Relaxed point defects in CuGaGeTe4 (I-4)

Each is one defect in a periodic cell, named by the atoms that it adds and removes. Nearby atoms may have rearranged, and its site needn't be the most stable one. Unless it was free, the lattice is the bulk crystal's, which may come from another functional.

One Te vacancy (Cu8Ga8Ge8Te31, charge -2), relaxed in r2SCAN+rVV10:
55
Lattice="-11.7894 0 0 0 -11.7894 0 -5.8947 -5.8947 11.6576" pbc="T T T"
Cu -5.839 -11.809 0.041
Ge -8.836 -8.872 0.005
Cu -6.143 -6.183 0.223
Te -1.592 -4.483 1.386
Te -7.402 -10.435 1.545
Te -1.544 -10.441 1.517
Te -10.246 -7.249 1.503
Te -4.265 -7.23 1.508
Te -7.436 -4.493 1.525
Te -10.206 -1.358 1.531
Te -4.259 -1.35 1.582
Ga -11.852 -2.971 2.849
Ga -11.779 -8.863 2.929
Ga -5.847 -8.819 2.934
Ga -5.854 -2.87 2.921
Te -13.423 -13.141 4.236
Te -7.5 -13.139 4.292
Te -10.175 -10.427 4.314
Te -4.198 -10.356 4.277
Te -13.382 -7.261 4.296
Te -7.506 -7.264 4.269
Te -10.185 -4.466 4.283
Te -4.28 -4.533 4.262
Ge -11.77 -11.864 5.848
Ge -5.88 -11.721 5.817
Cu -8.776 -8.87 5.842
Ge -11.74 -5.907 5.822
Ge -5.877 -5.905 5.831
Cu -2.928 -2.954 5.79
Cu -8.849 -14.685 5.885
Cu -14.683 -8.831 5.88
Te -4.464 -13.359 7.319
Te -13.158 -4.318 7.331
Te -7.229 -4.254 7.348
Te -10.378 -13.331 7.43
Te -7.302 -10.272 7.415
Te -13.08 -10.185 7.383
Te -10.303 -7.469 7.362
Te -4.507 -7.525 7.391
Ga -14.712 -11.758 8.719
Ga -14.694 -5.936 8.746
Ga -8.744 -5.876 8.781
Ga -9.193 -11.384 9.177
Te -7.298 -13.33 10.004
Te -16.328 -16.148 10.104
Te -10.438 -16.129 10.115
Te -13.121 -13.406 10.061
Te -16.372 -10.231 10.076
Te -13.061 -7.505 10.131
Te -7.306 -7.521 10.189
Ge -9.244 -9.073 11.371
Ge -8.777 -14.73 11.59
Cu -5.922 -11.847 11.605
Ge -14.753 -8.848 11.616
Cu -5.893 -5.918 11.648

One Te vacancy (Cu8Ga8Ge8Te31, charge -1, atomic moments summing to 0.7 μB), relaxed in r2SCAN+rVV10:
55
Lattice="-11.7894 0 0 0 -11.7894 0 -5.8947 -5.8947 11.6576" pbc="T T T"
Ge -8.828 -8.882 0.009
Cu -5.849 -0.023 0.019
Cu -0.003 -0.016 0.008
Cu -6.167 -6.194 0.264
Te -1.574 -4.502 1.427
Te -4.246 -1.444 1.433
Te -7.403 -10.453 1.545
Te -1.554 -10.437 1.531
Te -10.224 -7.251 1.508
Te -4.276 -7.239 1.531
Te -7.454 -4.485 1.544
Te -10.201 -1.346 1.531
Ga -11.775 -8.849 2.926
Ga -5.864 -8.837 2.942
Ga -11.827 -2.953 2.864
Ga -5.835 -2.88 2.902
Te -13.416 -13.142 4.249
Te -7.49 -13.149 4.287
Te -10.172 -10.423 4.307
Te -4.248 -10.428 4.291
Te -13.385 -7.26 4.288
Te -7.506 -7.255 4.267
Te -10.187 -4.453 4.328
Te -4.273 -4.528 4.264
Ge -11.785 -11.82 5.844
Cu -14.687 -8.858 5.838
Cu -8.795 -8.847 5.83
Ge -11.761 -5.907 5.837
Ge -5.883 -5.887 5.824
Cu -2.934 -2.946 5.796
Cu -8.836 -14.662 5.899
Ge -5.904 -11.765 5.853
Te -4.473 -13.38 7.348
Te -4.488 -7.509 7.344
Te -13.161 -4.297 7.34
Te -10.364 -13.28 7.438
Te -13.106 -10.172 7.389
Te -7.276 -10.189 7.407
Te -10.328 -7.478 7.372
Te -7.235 -4.259 7.368
Ga -14.724 -11.759 8.735
Ga -14.718 -5.912 8.735
Ga -8.769 -5.885 8.778
Ga -9.076 -11.428 9.074
Te -16.347 -16.134 10.116
Te -10.451 -16.119 10.101
Te -13.125 -13.397 10.076
Te -7.315 -13.293 10.056
Te -16.375 -10.22 10.085
Te -13.092 -7.485 10.115
Te -7.282 -7.51 10.17
Ge -9.113 -9.173 11.3
Ge -8.81 -14.743 11.613
Cu -5.903 -11.83 11.633
Ge -14.754 -8.841 11.617

One Cu vacancy (Cu7Ga8Ge8Te32, charge -1), relaxed in r2SCAN+rVV10:
55
Lattice="-11.7894 0 0 0 -11.7894 0 -5.8947 -5.8947 11.6576" pbc="T T T"
Cu -5.891 -11.79 0.004
Ge -2.934 -8.871 0.036
Cu -11.786 -5.891 0.009
Cu -5.887 -5.906 0.005
Ge -8.858 -2.937 0.036
Te -7.46 -10.431 1.523
Te -1.472 -10.447 1.455
Te -10.212 -7.252 1.527
Te -4.324 -7.24 1.537
Te -7.434 -4.55 1.528
Te -1.578 -4.55 1.531
Te -4.322 -1.37 1.523
Te -10.275 -1.339 1.479
Ga -5.887 -8.851 2.919
Ga -11.825 -8.843 2.904
Ga -11.77 -2.943 2.889
Ga -5.918 -2.928 2.931
Te -13.406 -13.175 4.273
Te -7.562 -13.136 4.258
Te -10.188 -10.404 4.287
Te -4.269 -10.435 4.274
Te -13.43 -7.251 4.268
Te -7.509 -7.271 4.282
Te -10.188 -4.526 4.287
Te -4.298 -4.51 4.295
Cu -14.738 -14.733 5.843
Ge -11.792 -11.802 5.814
Ge -5.898 -11.81 5.814
Cu -8.84 -8.844 5.84
Cu -2.949 -8.844 5.828
Ge -11.797 -5.911 5.815
Ge -5.896 -5.904 5.835
Cu -8.834 -2.955 5.829
Te -10.376 -13.374 7.359
Te -4.53 -13.415 7.384
Te -13.185 -10.214 7.359
Te -7.251 -10.182 7.366
Te -10.419 -7.499 7.364
Te -4.48 -7.476 7.376
Te -13.15 -4.298 7.353
Te -7.291 -4.323 7.375
Ga -14.757 -11.806 8.765
Ga -8.831 -11.769 8.77
Ga -14.733 -5.85 8.786
Ga -8.848 -5.936 8.787
Te -10.458 -16.097 10.115
Te -13.113 -13.36 10.115
Te -7.24 -13.369 10.136
Te -16.353 -10.2 10.116
Te -10.5 -10.221 10.101
Te -13.132 -7.478 10.129
Te -16.359 -16.135 10.154
Te -7.241 -7.452 10.166
Ge -14.749 -14.749 11.616
Ge -8.847 -8.857 11.612

One Ga vacancy (Cu8Ga7Ge8Te32, charge -3), relaxed in r2SCAN+rVV10:
55
Lattice="-11.7894 0 0 0 -11.7894 0 -5.8947 -5.8947 11.6576" pbc="T T T"
Ge -8.834 -8.749 0.008
Ge -8.895 -2.954 0.029
Ge -2.898 -2.986 0.026
Cu -0.089 -11.693 0.125
Ge -2.929 -8.948 0.07
Cu -11.692 -5.943 0.067
Te -7.425 -10.428 1.466
Te -4.341 -7.235 1.483
Te -4.288 -1.344 1.525
Te -10.203 -7.376 1.597
Te -1.514 -4.613 1.586
Te -7.464 -4.545 1.558
Te -10.249 -1.308 1.573
Te -1.437 -10.185 1.691
Ga -5.894 -8.83 2.88
Ga -5.884 -2.93 2.929
Ga -11.798 -2.943 2.964
Te -7.54 -13.115 4.244
Te -10.375 -10.342 4.155
Te -13.169 -7.394 4.181
Te -7.56 -7.297 4.248
Te -13.425 -13.191 4.334
Te -4.253 -10.39 4.255
Te -4.269 -4.565 4.267
Te -10.2 -4.503 4.346
Cu -8.925 -8.934 5.741
Cu -14.671 -8.755 5.744
Cu -8.817 -14.706 5.832
Ge -11.71 -11.774 5.754
Ge -5.901 -11.759 5.791
Ge -11.9 -5.914 5.788
Ge -5.906 -5.946 5.792
Cu -2.971 -2.991 5.859
Te -13.167 -10.217 7.324
Te -7.34 -10.196 7.337
Te -10.388 -7.454 7.317
Te -4.487 -7.531 7.328
Te -7.244 -4.308 7.341
Te -10.414 -13.407 7.369
Te -4.541 -13.377 7.351
Te -13.199 -4.303 7.42
Ga -14.735 -11.782 8.736
Ga -8.847 -5.896 8.743
Ga -8.857 -11.823 8.769
Ga -14.779 -5.904 8.772
Te -16.349 -16.101 10.148
Te -10.465 -16.1 10.072
Te -13.094 -13.345 10.057
Te -16.385 -10.232 10.101
Te -10.457 -10.184 10.104
Te -13.158 -7.494 10.133
Te -7.266 -13.36 10.18
Te -7.213 -7.409 10.173
Cu -11.819 -11.768 11.642
Cu -11.754 -5.913 11.628

One Ga vacancy (Cu8Ga7Ge8Te32, charge -1), relaxed in r2SCAN+rVV10:
55
Lattice="-11.7894 0 0 0 -11.7894 0 -5.8947 -5.8947 11.6576" pbc="T T T"
Ge -8.932 -8.824 0.006
Cu -5.839 -5.883 0.007
Ge -2.941 -2.937 0.027
Cu -11.739 -11.667 0.063
Ge -2.792 -8.935 0.066
Cu -0.031 -5.992 0.06
Te -7.476 -10.41 1.515
Te -4.262 -7.273 1.506
Te -7.453 -4.6 1.533
Te -10.175 -1.381 1.524
Te -4.363 -1.335 1.533
Te -10.76 -7.694 1.625
Te -1.576 -4.549 1.582
Te -12.649 -9.982 1.742
Ga -5.88 -8.822 2.885
Ga -11.781 -2.937 2.94
Ga -5.914 -2.963 2.969
Te -13.431 -13.14 4.242
Te -10.301 -10.441 4.222
Te -7.548 -7.294 4.242
Te -7.535 -13.119 4.262
Te -4.248 -10.367 4.263
Te -13.274 -7.27 4.276
Te -4.272 -4.569 4.274
Te -10.161 -4.515 4.283
Cu -8.919 -8.894 5.74
Cu -8.863 -14.7 5.834
Ge -11.776 -11.795 5.781
Ge -5.876 -11.776 5.788
Cu -14.706 -8.763 5.799
Ge -11.821 -5.877 5.803
Ge -5.926 -5.916 5.802
Cu -14.714 -2.971 5.812
Te -4.5 -13.398 7.319
Te -13.18 -10.199 7.338
Te -7.335 -10.202 7.313
Te -10.384 -7.466 7.332
Te -4.539 -7.524 7.346
Te -7.274 -4.281 7.337
Te -10.464 -13.414 7.393
Te -13.13 -4.269 7.398
Ga -14.748 -11.787 8.734
Ga -8.902 -11.788 8.719
Ga -14.727 -5.918 8.684
Ga -8.852 -5.882 8.749
Te -16.331 -16.117 10.025
Te -7.278 -13.331 10.068
Te -10.46 -10.166 10.095
Te -13.141 -7.494 10.095
Te -10.424 -16.099 10.158
Te -13.166 -13.319 10.178
Te -16.404 -10.301 10.163
Te -7.225 -7.357 10.229
Ge -14.739 -8.896 11.639
Cu -11.822 -5.891 11.637

One Ga vacancy (Cu8Ga7Ge8Te32, charge -2, atomic moments summing to 0.7 μB), relaxed in r2SCAN+rVV10:
55
Lattice="-11.7894 0 0 0 -11.7894 0 -5.8947 -5.8947 11.6576" pbc="T T T"
Ge -8.867 -8.768 0.006
Cu -5.885 -5.873 0
Ge -8.88 -2.969 0.005
Ge -2.911 -2.963 0.028
Cu -11.829 -11.7 0.087
Ge -2.874 -8.951 0.078
Cu -11.741 -5.948 0.057
Te -7.448 -10.417 1.486
Te -4.306 -7.252 1.497
Te -7.471 -4.573 1.54
Te -4.329 -1.345 1.528
Te -10.475 -7.533 1.593
Te -1.54 -4.585 1.585
Te -10.217 -1.334 1.552
Te -1.191 -10.109 1.697
Ga -5.89 -8.827 2.887
Ga -5.905 -2.952 2.956
Ga -11.787 -2.941 2.958
Te -7.54 -13.109 4.247
Te -10.356 -10.387 4.18
Te -13.203 -7.333 4.227
Te -13.429 -13.178 4.3
Te -4.251 -10.372 4.265
Te -7.559 -7.304 4.254
Te -4.269 -4.571 4.268
Te -10.175 -4.502 4.326
Cu -8.93 -8.92 5.746
Cu -8.833 -14.694 5.836
Ge -11.738 -11.786 5.766
Ge -5.885 -11.77 5.79
Cu -14.681 -8.754 5.768
Ge -11.855 -5.895 5.799
Ge -5.919 -5.926 5.794
Cu -2.954 -2.988 5.842
Te -4.518 -13.386 7.34
Te -13.168 -10.206 7.326
Te -7.333 -10.203 7.323
Te -10.384 -7.458 7.327
Te -4.51 -7.521 7.327
Te -7.257 -4.291 7.34
Te -10.436 -13.41 7.382
Te -13.163 -4.287 7.409
Ga -14.738 -11.776 8.734
Ga -8.872 -11.812 8.747
Ga -14.757 -5.904 8.73
Ga -8.846 -5.889 8.748
Te -16.333 -16.109 10.108
Te -10.447 -16.104 10.115
Te -13.117 -13.325 10.104
Te -7.271 -13.35 10.142
Te -16.399 -10.251 10.116
Te -10.45 -10.18 10.104
Te -13.154 -7.492 10.115
Te -7.214 -7.402 10.18
Cu -11.787 -5.906 11.633

One Ge vacancy (Cu8Ga8Ge7Te32, charge -4), loosely relaxed in r2SCAN+rVV10:
55
Lattice="-11.7894 0 0 0 -11.7894 0 -5.8947 -5.8947 11.6576" pbc="T T T"
Cu -11.803 -11.789 0.043
Cu -5.878 -11.776 0.032
Cu -0.001 -5.894 0.001
Ge -8.864 -2.945 0.018
Ge -2.891 -8.882 0.058
Te -7.499 -10.458 1.537
Te -4.374 -7.289 1.538
Te -10.165 -7.212 1.477
Te -1.636 -4.609 1.485
Te -7.384 -4.506 1.534
Te -4.271 -1.334 1.526
Te -10.292 -1.416 1.587
Te -1.464 -10.415 1.659
Ga -5.92 -8.898 2.958
Ga -11.994 -2.964 2.991
Ga -5.874 -2.873 2.97
Ga -11.555 -8.849 3.051
Te -13.392 -7.259 4.233
Te -10.218 -4.56 4.227
Te -7.578 -13.119 4.253
Te -4.266 -10.467 4.277
Te -7.493 -7.263 4.31
Te -4.293 -4.49 4.35
Te -13.201 -13.148 4.507
Te -10.289 -10.437 4.548
Cu -14.737 -14.677 5.832
Ge -5.92 -11.803 5.833
Cu -14.625 -8.884 5.824
Ge -11.803 -5.904 5.808
Cu -8.947 -2.941 5.805
Cu -8.785 -8.855 5.854
Ge -5.888 -5.903 5.889
Te -10.497 -13.169 7.077
Te -13.089 -10.402 7.176
Te -4.398 -7.547 7.324
Te -7.374 -4.258 7.315
Te -4.555 -13.392 7.397
Te -7.235 -10.204 7.427
Te -10.418 -7.501 7.368
Te -13.149 -4.284 7.382
Ga -8.911 -11.946 8.634
Ga -14.727 -11.651 8.644
Ga -14.685 -5.931 8.747
Ga -8.924 -5.845 8.743
Te -13.147 -13.324 10.026
Te -10.491 -10.247 9.998
Te -16.353 -16.161 10.093
Te -10.484 -16.044 10.146
Te -7.234 -13.373 10.147
Te -16.385 -10.19 10.133
Te -7.281 -7.414 10.105
Te -13.092 -7.483 10.151
Ge -14.709 -14.726 11.6
Cu -11.785 -11.8 11.612
Ge -8.895 -8.889 11.598

One Ge vacancy (Cu8Ga8Ge7Te32, charge -2, atomic moments summing to 1.3 μB), loosely relaxed in r2SCAN+rVV10:
55
Lattice="-11.7894 0 0 0 -11.7894 0 -5.8947 -5.8947 11.6576" pbc="T T T"
Cu -11.795 -11.792 0.029
Cu -11.776 -5.901 0.046
Ge -8.856 -2.957 0.016
Ge -2.916 -8.882 0.05
Te -7.489 -10.472 1.523
Te -10.212 -7.285 1.543
Te -4.365 -7.275 1.542
Te -7.413 -4.541 1.537
Te -1.57 -4.532 1.536
Te -4.297 -1.344 1.505
Te -1.516 -10.461 1.622
Te -10.25 -1.376 1.566
Ga -5.941 -8.872 2.942
Ga -5.859 -2.924 2.934
Ga -11.912 -2.878 3.036
Ga -11.652 -8.94 3.08
Te -7.524 -13.157 4.246
Te -4.298 -10.439 4.268
Te -13.399 -7.282 4.251
Te -7.531 -7.263 4.316
Te -10.207 -4.529 4.258
Te -4.265 -4.512 4.329
Te -13.364 -13.062 4.432
Te -10.172 -10.532 4.496
Cu -8.908 -14.709 5.827
Cu -2.948 -14.687 5.828
Ge -5.913 -11.802 5.827
Cu -14.705 -8.875 5.825
Ge -11.802 -5.903 5.807
Cu -8.817 -8.863 5.865
Ge -5.898 -5.887 5.867
Te -10.429 -13.074 7.026
Te -13.137 -10.371 7.128
Te -4.447 -7.51 7.34
Te -7.34 -4.253 7.337
Te -4.541 -13.393 7.385
Te -7.228 -10.196 7.412
Te -10.426 -7.501 7.372
Te -13.139 -4.272 7.366
Ga -8.868 -11.912 8.678
Ga -14.72 -11.689 8.652
Ga -14.697 -5.9 8.748
Ga -8.89 -5.86 8.749
Te -10.464 -10.253 10.048
Te -16.364 -16.136 10.094
Te -10.484 -16.052 10.119
Te -13.149 -13.331 10.063
Te -16.365 -10.225 10.142
Te -13.106 -7.507 10.117
Te -7.257 -7.439 10.102
Te -7.226 -13.371 10.175
Ge -14.733 -14.739 11.62
Cu -11.785 -11.801 11.63
Ge -8.862 -8.877 11.615
Cu -11.786 -5.897 11.651

One Ge vacancy (Cu8Ga8Ge7Te32, charge -3, atomic moments summing to 0.7 μB), relaxed in r2SCAN+rVV10:
55
Lattice="-11.7894 0 0 0 -11.7894 0 -5.8947 -5.8947 11.6576" pbc="T T T"
Cu -11.797 -11.803 0.04
Cu -5.887 -11.781 0.012
Cu -11.785 -5.925 0.035
Ge -2.893 -8.891 0.06
Te -7.491 -10.474 1.544
Te -10.219 -7.293 1.542
Te -4.372 -7.295 1.543
Te -1.626 -4.606 1.502
Te -7.413 -4.536 1.526
Te -4.294 -1.351 1.512
Te -10.269 -1.426 1.561
Te -1.513 -10.491 1.659
Ga -5.86 -2.925 2.935
Ga -5.927 -8.891 2.965
Ga -11.974 -2.946 2.974
Ga -11.641 -8.951 3.092
Te -7.522 -13.152 4.242
Te -10.215 -4.534 4.238
Te -4.272 -10.452 4.286
Te -13.389 -7.287 4.256
Te -7.511 -7.257 4.317
Te -4.275 -4.504 4.344
Te -13.195 -13.092 4.449
Te -10.142 -10.508 4.51
Cu -8.936 -14.698 5.809
Cu -2.931 -14.644 5.79
Ge -5.911 -11.796 5.834
Cu -14.678 -8.866 5.839
Ge -11.798 -5.891 5.807
Cu -8.805 -8.841 5.878
Ge -5.901 -5.88 5.887
Te -10.473 -13.038 6.966
Te -13.121 -10.33 7.22
Te -4.428 -7.509 7.339
Te -7.367 -4.238 7.326
Te -4.535 -13.387 7.377
Te -7.221 -10.187 7.425
Te -10.421 -7.484 7.379
Te -13.146 -4.246 7.351
Ga -8.899 -11.919 8.65
Ga -14.723 -11.666 8.646
Ga -14.689 -5.89 8.743
Ga -8.901 -5.842 8.753
Te -10.494 -10.244 10.017
Te -16.37 -16.148 10.102
Te -10.486 -16.042 10.137
Te -7.238 -13.371 10.145
Te -13.168 -13.328 10.064
Te -16.38 -10.231 10.149
Te -13.096 -7.471 10.125
Te -7.272 -7.431 10.105
Ge -14.732 -14.747 11.627
Cu -11.781 -11.805 11.625
Ge -8.885 -8.894 11.606
Ge -14.745 -8.849 11.65

One Ge vacancy (Cu8Ga8Ge7Te32, charge -1, atomic moments summing to 0.7 μB), loosely relaxed in r2SCAN+rVV10:
55
Lattice="-11.7894 0 0 0 -11.7894 0 -5.8947 -5.8947 11.6576" pbc="T T T"
Ge -8.85 -2.979 0.01
Cu -11.79 -0.015 0.027
Ge -2.92 -8.898 0.06
Cu -11.791 -5.939 0.063
Te -7.488 -10.488 1.545
Te -4.369 -7.287 1.548
Te -7.428 -4.574 1.542
Te -1.582 -4.545 1.541
Te -4.303 -1.357 1.497
Te -1.542 -10.524 1.627
Te -10.254 -7.332 1.599
Te -10.244 -1.397 1.554
Ga -5.834 -2.971 2.905
Ga -5.944 -8.874 2.96
Ga -11.912 -2.889 3.017
Ga -11.701 -9.023 3.124
Te -7.461 -13.176 4.228
Te -4.285 -10.43 4.275
Te -13.383 -7.301 4.267
Te -7.548 -7.242 4.303
Te -10.201 -4.517 4.258
Te -4.25 -4.531 4.329
Te -13.342 -13.031 4.389
Te -10.051 -10.585 4.515
Cu -14.713 -14.672 5.786
Cu -8.919 -14.654 5.811
Ge -5.889 -11.797 5.834
Cu -2.958 -8.851 5.838
Ge -11.788 -5.89 5.812
Cu -8.797 -8.842 5.866
Ge -5.919 -5.864 5.869
Te -10.422 -12.889 6.839
Te -13.178 -10.293 7.189
Te -7.356 -4.22 7.34
Te -4.503 -13.394 7.369
Te -7.205 -10.18 7.417
Te -10.413 -7.493 7.373
Te -4.482 -7.479 7.356
Te -13.129 -4.243 7.351
Ga -8.87 -11.884 8.667
Ga -14.723 -11.7 8.685
Ga -14.704 -5.871 8.743
Ga -8.881 -5.851 8.761
Te -16.372 -16.127 10.102
Te -10.496 -16.057 10.126
Te -13.16 -13.345 10.093
Te -10.475 -10.252 10.051
Te -13.122 -7.507 10.097
Te -7.246 -7.45 10.096
Te -7.252 -13.38 10.151
Te -16.381 -10.255 10.167
Cu -11.78 -11.807 11.636
Ge -8.857 -8.882 11.609
Cu -11.8 -5.917 11.648
Ge -14.753 -14.75 11.653

One interstitial Te atom (Cu8Ga8Ge8Te33, charge -2), loosely relaxed in r2SCAN+rVV10:
57
Lattice="-11.7894 0 0 0 -11.7894 0 -5.8947 -5.8947 11.6576" pbc="T T T"
Cu -11.78 -11.782 0.024
Cu -5.863 -11.707 0.062
Te -5.808 -3.397 1.116
Te -8.062 -5.047 1.328
Te -7.492 -10.381 1.501
Te -1.56 -10.439 1.548
Te -10.339 -7.236 1.453
Te -4.337 -7.22 1.487
Te -1.597 -4.489 1.466
Te -10.221 -1.384 1.531
Te -4.061 -12.655 1.728
Ga -11.82 -8.827 2.916
Ga -5.914 -8.803 2.881
Ga -11.822 -2.971 2.887
Ga -5.419 -2.487 3.432
Te -10.206 -4.571 4.244
Te -13.372 -13.158 4.306
Te -7.549 -13.08 4.308
Te -10.172 -10.388 4.276
Te -4.283 -10.314 4.301
Te -13.437 -7.239 4.276
Te -7.494 -7.226 4.263
Te -4.083 -4.51 4.418
Cu -8.848 -2.99 5.717
Ge -5.899 -11.702 5.839
Cu -14.73 -8.782 5.834
Cu -8.84 -8.801 5.785
Ge -11.797 -5.929 5.84
Ge -11.768 -11.776 5.862
Ge -5.845 -5.851 5.853
Cu -14.604 -14.705 5.952
Te -10.39 -13.531 7.29
Te -4.505 -13.363 7.336
Te -7.291 -10.138 7.344
Te -7.306 -4.238 7.337
Te -13.208 -10.14 7.374
Te -10.383 -7.515 7.384
Te -4.476 -7.514 7.389
Te -13.108 -4.357 7.464
Ga -8.774 -11.946 8.583
Ga -14.786 -11.73 8.735
Ga -8.808 -5.873 8.735
Ga -14.698 -5.98 8.806
Te -10.381 -10.44 9.843
Te -13.12 -13.378 9.942
Te -16.578 -10.209 9.925
Te -16.352 -16.166 10.08
Te -10.48 -16.096 10.085
Te -7.18 -13.446 10.064
Te -7.159 -7.391 10.053
Te -13.114 -7.522 10.237
Cu -11.806 -11.867 11.538
Ge -14.756 -14.698 11.552
Ge -8.842 -14.746 11.623
Cu -6.001 -11.752 11.574
Ge -14.946 -8.977 11.553
Ge -8.975 -8.727 11.594

One interstitial Te atom (Cu8Ga8Ge8Te33, charge -1, atomic moments summing to 0.6 μB), relaxed in r2SCAN+rVV10:
57
Lattice="-11.7894 0 0 0 -11.7894 0 -5.8947 -5.8947 11.6576" pbc="T T T"
Cu -5.863 -11.703 0.059
Te -5.821 -3.404 1.1
Te -8.047 -5.054 1.322
Te -10.331 -7.234 1.44
Te -7.495 -10.384 1.513
Te -1.538 -10.438 1.53
Te -4.341 -7.219 1.476
Te -1.594 -4.492 1.494
Te -10.218 -1.384 1.517
Te -4.034 -12.644 1.699
Ga -11.803 -8.838 2.908
Ga -5.909 -8.8 2.884
Ga -11.815 -2.949 2.902
Ga -5.385 -2.497 3.412
Te -13.381 -13.141 4.315
Te -7.501 -13.092 4.307
Te -10.176 -10.408 4.28
Te -4.282 -10.322 4.303
Te -13.411 -7.248 4.272
Te -7.497 -7.222 4.264
Te -10.204 -4.547 4.264
Te -4.092 -4.529 4.422
Cu -8.827 -2.977 5.742
Ge -5.887 -11.699 5.845
Cu -14.721 -8.783 5.841
Cu -8.846 -8.803 5.779
Ge -11.795 -5.92 5.839
Ge -5.855 -5.859 5.84
Cu -14.615 -14.707 5.945
Ge -11.774 -11.775 5.859
Te -10.394 -13.496 7.289
Te -4.506 -13.36 7.332
Te -7.286 -10.133 7.329
Te -7.291 -4.267 7.335
Te -13.202 -10.155 7.367
Te -10.386 -7.51 7.368
Te -4.5 -7.502 7.373
Te -13.109 -4.352 7.454
Ga -8.768 -11.921 8.591
Ga -14.795 -11.736 8.742
Ga -8.827 -5.886 8.741
Ga -14.711 -5.966 8.794
Te -10.372 -10.406 9.865
Te -16.581 -10.196 9.918
Te -13.15 -13.408 9.958
Te -16.359 -16.146 10.082
Te -10.484 -16.084 10.078
Te -7.191 -13.433 10.073
Te -7.222 -7.43 10.101
Te -13.137 -7.506 10.233
Cu -11.804 -11.874 11.511
Ge -14.761 -14.717 11.573
Ge -8.843 -14.749 11.624
Cu -5.997 -11.741 11.575
Ge -14.949 -8.982 11.551
Ge -8.988 -8.763 11.65
Cu -17.671 -5.9 11.656

One interstitial Cu atom (Cu9Ga8Ge8Te32, charge +1), relaxed in r2SCAN+rVV10:
57
Lattice="-11.7894 0 0 0 -11.7894 0 -5.8947 -5.8947 11.6576" pbc="T T T"
Cu -5.878 -11.786 0.009
Cu -0.011 -11.787 0.01
Te -4.458 -7.275 1.431
Te -1.442 -4.509 1.434
Te -7.459 -10.461 1.535
Te -10.186 -7.247 1.528
Te -7.482 -4.542 1.53
Te -10.22 -1.334 1.539
Te -4.313 -1.344 1.547
Te -1.563 -10.439 1.557
Ga -11.731 -8.872 2.894
Cu -2.945 -5.891 2.914
Ga -5.95 -2.907 2.885
Ga -5.925 -8.88 2.967
Ga -11.773 -2.909 2.969
Te -13.418 -13.128 4.284
Te -7.558 -13.142 4.274
Te -10.146 -10.426 4.305
Te -4.287 -10.445 4.298
Te -7.525 -7.249 4.268
Te -10.178 -4.537 4.279
Te -13.355 -7.402 4.389
Te -4.342 -4.385 4.39
Ge -11.77 -11.797 5.835
Ge -5.924 -11.803 5.831
Cu -8.836 -8.825 5.841
Ge -5.905 -5.935 5.846
Cu -8.843 -2.957 5.828
Cu -14.692 -14.662 5.902
Cu -2.993 -8.92 5.905
Ge -11.779 -5.871 5.854
Te -10.392 -13.403 7.368
Te -4.533 -13.376 7.393
Te -13.145 -10.212 7.388
Te -7.27 -10.175 7.366
Te -10.399 -7.482 7.371
Te -4.503 -7.501 7.391
Te -13.161 -4.285 7.386
Te -7.267 -4.301 7.358
Ga -8.844 -11.781 8.745
Ga -14.745 -11.786 8.755
Ga -14.738 -5.886 8.774
Ga -8.842 -5.883 8.763
Te -16.384 -16.105 10.107
Te -10.453 -16.089 10.123
Te -13.147 -13.381 10.095
Te -7.216 -13.363 10.099
Te -16.349 -10.182 10.082
Te -10.491 -10.198 10.073
Te -13.11 -7.462 10.122
Te -7.245 -7.474 10.129
Ge -14.737 -14.767 11.641
Ge -8.803 -14.741 11.645
Cu -17.605 -11.831 11.602
Cu -11.868 -11.736 11.593
Ge -14.745 -8.825 11.645
Ge -8.89 -8.842 11.631

One interstitial Ga atom (Cu8Ga9Ge8Te32, charge +3), loosely relaxed in r2SCAN+rVV10:
57
Lattice="-11.7894 0 0 0 -11.7894 0 -5.8947 -5.8947 11.6576" pbc="T T T"
Cu -0.017 -0.006 0.006
Te -4.511 -7.316 1.383
Te -1.4 -4.456 1.373
Te -7.456 -10.462 1.521
Te -10.172 -7.247 1.525
Te -7.501 -4.533 1.524
Te -10.216 -1.329 1.535
Te -4.308 -1.313 1.545
Te -1.572 -10.467 1.566
Ga -11.68 -8.931 2.824
Ga -6 -2.846 2.815
Ga -2.946 -5.888 2.929
Ga -5.979 -8.922 3.037
Ga -11.722 -2.872 3.03
Te -13.419 -13.114 4.279
Te -7.568 -13.137 4.289
Te -4.285 -10.465 4.295
Te -10.135 -10.42 4.328
Te -7.554 -7.237 4.267
Te -10.153 -4.555 4.274
Te -13.294 -7.466 4.443
Te -4.402 -4.323 4.439
Ge -11.764 -11.803 5.841
Ge -5.926 -11.804 5.843
Cu -8.843 -2.965 5.829
Cu -14.661 -14.637 5.919
Cu -3.028 -8.947 5.921
Cu -8.837 -8.813 5.861
Ge -5.936 -5.998 5.894
Ge -11.745 -5.815 5.902
Te -10.393 -13.415 7.368
Te -4.533 -13.376 7.402
Te -13.143 -10.215 7.383
Te -7.268 -10.17 7.367
Te -10.404 -7.48 7.385
Te -4.494 -7.523 7.422
Te -13.169 -4.268 7.411
Te -7.265 -4.301 7.356
Ga -8.841 -11.786 8.726
Ga -14.736 -11.785 8.759
Ga -14.738 -5.886 8.799
Ga -8.836 -5.879 8.768
Te -10.526 -10.209 10.03
Te -16.397 -16.107 10.11
Te -10.445 -16.075 10.123
Te -13.135 -13.391 10.093
Te -7.186 -13.365 10.064
Te -16.347 -10.176 10.079
Te -13.095 -7.463 10.119
Te -7.249 -7.49 10.133
Ge -14.735 -14.772 11.628
Ge -8.735 -14.766 11.605
Cu -17.584 -11.86 11.577
Cu -11.892 -11.702 11.576
Ge -14.745 -8.81 11.63
Ge -8.972 -8.813 11.578
Cu -11.766 -17.671 11.652
